Relaxed structures from a DFT study of the etch step (*O)2Si(OH)2 + H2O(g) + NH3(g) → (*O)Si(OH)3 + *OH + NH3(g) (H2O breaking the Si-O back bond, with NH3 as the proton's relay; once the site has reacted with 1 H2O) on α-cristobalite SiO2(101) with 4.9 single silanols per nm²

They can include metastable forms, forms that only their symmetry keeps from distorting, and reference structures, such as a clean host or a free molecule. Many lattices were held, and may come from another functional. Learned potentials proposed many of the starting structures, and made any amorphous part.

A slab (20 H, 66 O and 32 Si atoms), relaxed in r2SCAN+rVV10 with the first 40 atoms held:
118
Lattice="12.8567 0 0 -2.0524 12.6918 0 0 0 25" pbc="T T F"
H 7.08 2.814 6
H 3.353 5.987 6
H -0.375 9.16 6
H 8.755 12.333 6
H 1.73 0.184 6.474
H 10.859 3.357 6.474
H 7.132 6.53 6.474
H 3.405 9.703 6.474
O 5.86 1.102 7.332
O 2.133 4.275 7.332
O 11.262 7.448 7.332
O 7.535 10.621 7.332
Si 6.589 2.542 7.355
Si 2.862 5.715 7.355
Si -0.866 8.888 7.355
Si 8.264 12.061 7.355
Si 2.254 0.295 7.843
O 9.267 0.518 7.774
Si 11.383 3.467 7.843
O 5.539 3.691 7.774
Si 7.656 6.64 7.843
O 1.812 6.864 7.774
Si 3.929 9.813 7.843
O 10.941 10.037 7.774
O 0 2.816 7.898
O 9.129 5.989 7.898
O 5.402 9.162 7.898
O 1.675 12.335 7.898
Si 5.232 0.017 8.345
O 2.383 1.84 8.29
Si 1.505 3.19 8.345
O 11.512 5.013 8.29
Si 10.634 6.363 8.345
O 7.785 8.186 8.29
Si 6.907 9.536 8.345
O 4.058 11.358 8.29
O 7.806 2.577 8.414
O 4.078 5.75 8.414
O 0.351 8.923 8.414
O 9.481 12.096 8.414
Si 9.11 1.721 8.849
Si 5.375 4.893 8.85
Si 1.649 8.061 8.841
Si 10.778 11.239 8.846
O 10.409 2.681 8.866
O 6.682 5.843 8.867
O 2.95 9.022 8.867
O -0.771 12.189 8.867
O 1.507 3.92 9.775
O 10.696 6.99 9.829
O 6.951 10.146 9.842
O 5.218 0.585 9.877
O 8.951 1.149 10.348
O 5.168 4.308 10.343
O 1.44 7.427 10.307
O 10.559 10.657 10.335
O 5.551 8.407 11.232
Si 4.535 0.459 11.34
O 0.367 2.157 11.281
Si 0.943 3.666 11.256
O 9.261 5.327 11.265
Si 10.063 6.734 11.284
Si 6.306 9.837 11.292
O 1.7 11.735 11.452
O 3.503 1.689 11.583
O -0.178 4.76 11.649
O 9.038 7.939 11.608
O 5.233 10.978 11.713
Si 9.572 1.347 11.832
Si 1.997 7.618 11.81
Si -1.733 10.833 11.839
O 11.078 0.783 11.897
Si 5.736 4.459 11.851
H 5.632 11.851 11.923
O 7.208 3.81 11.971
O 3.458 6.959 11.976
O -0.297 10.106 11.977
O 2.156 9.199 12.13
O -1.514 12.381 12.235
Si 12.594 1.097 12.335
O 9.607 2.898 12.296
O 2.179 3.869 12.272
Si 8.722 4.245 12.344
O 5.868 6.012 12.286
Si 4.975 7.365 12.336
O 11.207 6.753 12.423
O 7.466 9.823 12.426
Si 1.22 10.49 12.358
O 5.633 0.562 12.531
Si 3.344 2.852 12.72
O 8.65 0.428 12.792
Si -0.313 5.908 12.799
O 0.957 6.908 12.814
Si 8.843 9.057 12.758
O 10.077 10.097 12.836
O 4.752 3.652 12.854
H 4.645 10.95 13.463
H 8.253 0.82 13.596
O -0.192 1.709 13.833
O 4.994 8.032 13.814
O 8.858 4.826 13.856
H 8.635 5.75 14.021
O 1.32 10.847 13.961
Si 5.841 0.191 14.103
O 2.827 2.274 14.139
H 0.695 1.917 14.169
H 5.836 8.266 14.217
O 8.66 8.29 14.191
O -0.416 5.286 14.284
O 4.277 11.355 14.272
H 11.806 4.579 14.432
H 2.035 10.355 14.389
H 3.421 1.647 14.607
O 6.965 1.216 14.712
H 6.746 2.154 14.729
H 1.794 12.353 14.789
H 9.309 8.472 14.874
O 4.473 0.392 14.978

A slab (20 H, 66 O and 32 Si atoms), relaxed in r2SCAN+rVV10 with the first 40 atoms held:
118
Lattice="12.8567 0 0 -2.0524 12.6918 0 0 0 25" pbc="T T F"
H 7.08 2.814 6
H 3.353 5.987 6
H -0.375 9.16 6
H 8.755 12.333 6
H 1.73 0.184 6.474
H 10.859 3.357 6.474
H 7.132 6.53 6.474
H 3.405 9.703 6.474
O 5.86 1.102 7.332
O 2.133 4.275 7.332
O 11.262 7.448 7.332
O 7.535 10.621 7.332
Si 6.589 2.542 7.355
Si 2.862 5.715 7.355
Si -0.866 8.888 7.355
Si 8.264 12.061 7.355
Si 2.254 0.294 7.843
O 9.266 0.518 7.774
Si 11.383 3.467 7.843
O 5.539 3.691 7.774
Si 7.656 6.64 7.843
O 1.812 6.864 7.774
Si 3.929 9.813 7.843
O 10.942 10.037 7.774
O 0 2.816 7.898
O 9.129 5.989 7.898
O 5.402 9.162 7.898
O 1.675 12.335 7.898
Si 5.232 0.017 8.345
O 2.383 1.84 8.29
Si 1.505 3.19 8.345
O 11.512 5.013 8.29
Si 10.634 6.363 8.345
O 7.785 8.186 8.29
Si 6.907 9.536 8.345
O 4.058 11.358 8.29
O 7.806 2.577 8.414
O 4.078 5.75 8.414
O 0.351 8.923 8.414
O 9.48 12.096 8.414
Si 9.112 1.722 8.845
Si 1.65 8.062 8.847
Si 10.776 11.239 8.846
O 10.409 2.682 8.866
Si 5.38 4.893 8.854
O 6.681 5.848 8.865
O 2.95 9.023 8.869
O -0.771 12.186 8.869
O 1.539 3.912 9.779
O 10.671 7.008 9.822
O 6.926 10.167 9.83
O 5.201 0.575 9.879
O 8.972 1.137 10.342
O 1.445 7.447 10.326
O 10.526 10.664 10.331
O 5.222 4.298 10.353
O 0.326 2.134 11.217
Si 0.923 3.637 11.233
O 9.202 5.351 11.225
O 5.524 8.447 11.242
Si 10 6.762 11.262
Si 6.257 9.891 11.277
Si 4.547 0.466 11.357
O 1.708 11.745 11.517
O 3.502 1.691 11.591
O -0.204 4.742 11.584
O 8.994 7.972 11.603
O 5.141 11 11.66
Si 9.576 1.371 11.823
Si 11.077 10.822 11.841
H 5.49 11.896 11.825
Si 5.722 4.497 11.882
Si 1.956 7.621 11.85
O -0.338 10.096 11.947
O 11.069 0.807 12.018
O 3.43 7.007 12.049
O 7.192 3.872 12.148
O 9.621 2.938 12.213
O 2.064 9.189 12.233
O -1.533 12.371 12.238
Si 12.617 1.105 12.34
O 2.108 3.821 12.311
O 5.83 6.054 12.271
Si 8.742 4.283 12.358
O 11.158 6.759 12.395
Si 4.961 7.416 12.364
O 7.438 9.944 12.386
Si 1.158 10.511 12.386
O 5.681 0.6 12.499
O 8.575 0.471 12.721
Si 3.323 2.842 12.735
Si -0.389 5.874 12.735
O 0.906 6.844 12.811
Si 8.757 9.091 12.753
O 10.03 10.094 12.836
O 4.702 3.693 12.853
H 8.702 0.364 13.669
H 4.854 11.173 13.667
O -0.039 1.775 13.806
O 8.956 4.94 13.833
O 5.054 8.075 13.84
O 1.187 10.957 13.97
Si 5.968 0.445 14.103
H 0.885 1.836 14.114
O 2.841 2.239 14.155
H 6.669 2.557 14.225
H 9.86 4.903 14.179
O -0.74 5.168 14.16
H 5.931 8.22 14.216
O 8.438 8.377 14.178
H 8.782 7.489 14.326
H -0.301 4.337 14.371
O 4.728 11.773 14.418
H 3.454 1.594 14.593
H 1.146 10.228 14.598
O 6.808 1.71 14.661
H 1.97 12.295 14.716
O 4.541 0.412 14.916

A slab (20 H, 66 O and 32 Si atoms), relaxed in r2SCAN+rVV10 with the first 40 atoms held:
118
Lattice="12.8567 0 0 -2.0524 12.6918 0 0 0 25" pbc="T T F"
H 7.08 2.814 6
H 3.353 5.987 6
H -0.375 9.16 6
H 8.755 12.333 6
H 1.73 0.184 6.474
H 10.859 3.357 6.474
H 7.132 6.53 6.474
H 3.405 9.703 6.474
O 5.86 1.102 7.332
O 2.133 4.275 7.332
O 11.262 7.448 7.332
O 7.535 10.621 7.332
Si 6.589 2.542 7.355
Si 2.862 5.715 7.355
Si -0.866 8.888 7.355
Si 8.264 12.061 7.355
Si 2.254 0.295 7.843
O 9.267 0.518 7.774
Si 11.383 3.467 7.843
O 5.539 3.691 7.774
Si 7.656 6.64 7.843
O 1.812 6.864 7.774
Si 3.929 9.813 7.843
O 10.941 10.037 7.774
O 0 2.816 7.898
O 9.129 5.989 7.898
O 5.402 9.162 7.898
O 1.675 12.335 7.898
Si 5.232 0.017 8.345
O 2.383 1.84 8.29
Si 1.505 3.19 8.345
O 11.512 5.013 8.29
Si 10.634 6.363 8.345
O 7.785 8.186 8.29
Si 6.907 9.536 8.345
O 4.058 11.358 8.29
O 7.806 2.577 8.414
O 4.078 5.75 8.414
O 0.351 8.923 8.414
O 9.481 12.096 8.414
Si 9.11 1.723 8.839
Si 5.376 4.892 8.849
Si 10.777 11.239 8.847
O 10.408 2.682 8.868
O 6.685 5.841 8.867
Si 1.652 8.063 8.856
O 2.954 9.02 8.865
O -0.773 12.191 8.867
O 1.553 3.897 9.785
O 10.654 6.974 9.842
O 6.942 10.166 9.827
O 5.228 0.587 9.875
O 8.947 1.13 10.33
O 5.171 4.294 10.337
O 1.467 7.463 10.344
O 10.531 10.681 10.337
O 0.228 2.169 11.205
Si 0.907 3.639 11.225
O 5.616 8.385 11.238
Si 10.034 6.765 11.312
Si 6.282 9.858 11.269
Si 4.583 0.427 11.354
O 9.25 5.348 11.359
O 1.797 11.69 11.484
O 3.503 1.632 11.592
O -0.178 4.78 11.565
O 5.12 10.925 11.637
O 9.033 7.979 11.653
Si 9.554 1.315 11.811
Si -1.732 10.836 11.835
H 5.435 11.838 11.769
Si 5.72 4.448 11.852
Si 1.998 7.647 11.868
O -0.298 10.114 11.902
O 11.044 0.732 11.991
O 7.19 3.791 11.991
O 3.477 7.02 12.034
O 9.614 2.876 12.233
O -1.515 12.397 12.233
Si 12.583 1.09 12.305
O 2.083 3.736 12.327
O 5.856 5.993 12.285
O 2.088 9.2 12.272
Si 8.704 4.207 12.358
O 11.212 6.782 12.426
Si 5.015 7.376 12.362
O 7.462 9.965 12.379
Si 1.177 10.529 12.44
O 5.718 0.607 12.498
O 8.553 0.414 12.708
Si 3.342 2.8 12.707
Si -0.329 5.89 12.745
O 4.697 3.662 12.833
O 0.98 6.822 12.826
Si 8.791 9.137 12.765
O 10.071 10.125 12.839
H 8.815 0.037 13.553
H 4.817 11.059 13.607
O 0.005 1.716 13.795
O 5.133 8.042 13.833
O 8.866 4.811 13.873
H -0.3 2.618 13.965
O 1.028 10.973 13.972
Si 6.043 0.375 14.081
O 3.008 2.178 14.187
O -0.564 5.095 14.153
H 6.016 8.19 14.193
O 8.442 8.486 14.215
H 2.071 1.943 14.301
O 4.814 11.698 14.336
H 1.651 11.59 14.41
H 11.379 5.113 14.461
H 8.442 4.288 14.561
H 9.042 7.824 14.57
O 6.877 1.667 14.654
H 4.012 0.971 14.809
O 4.657 0.24 14.941
H 6.536 1.965 15.502
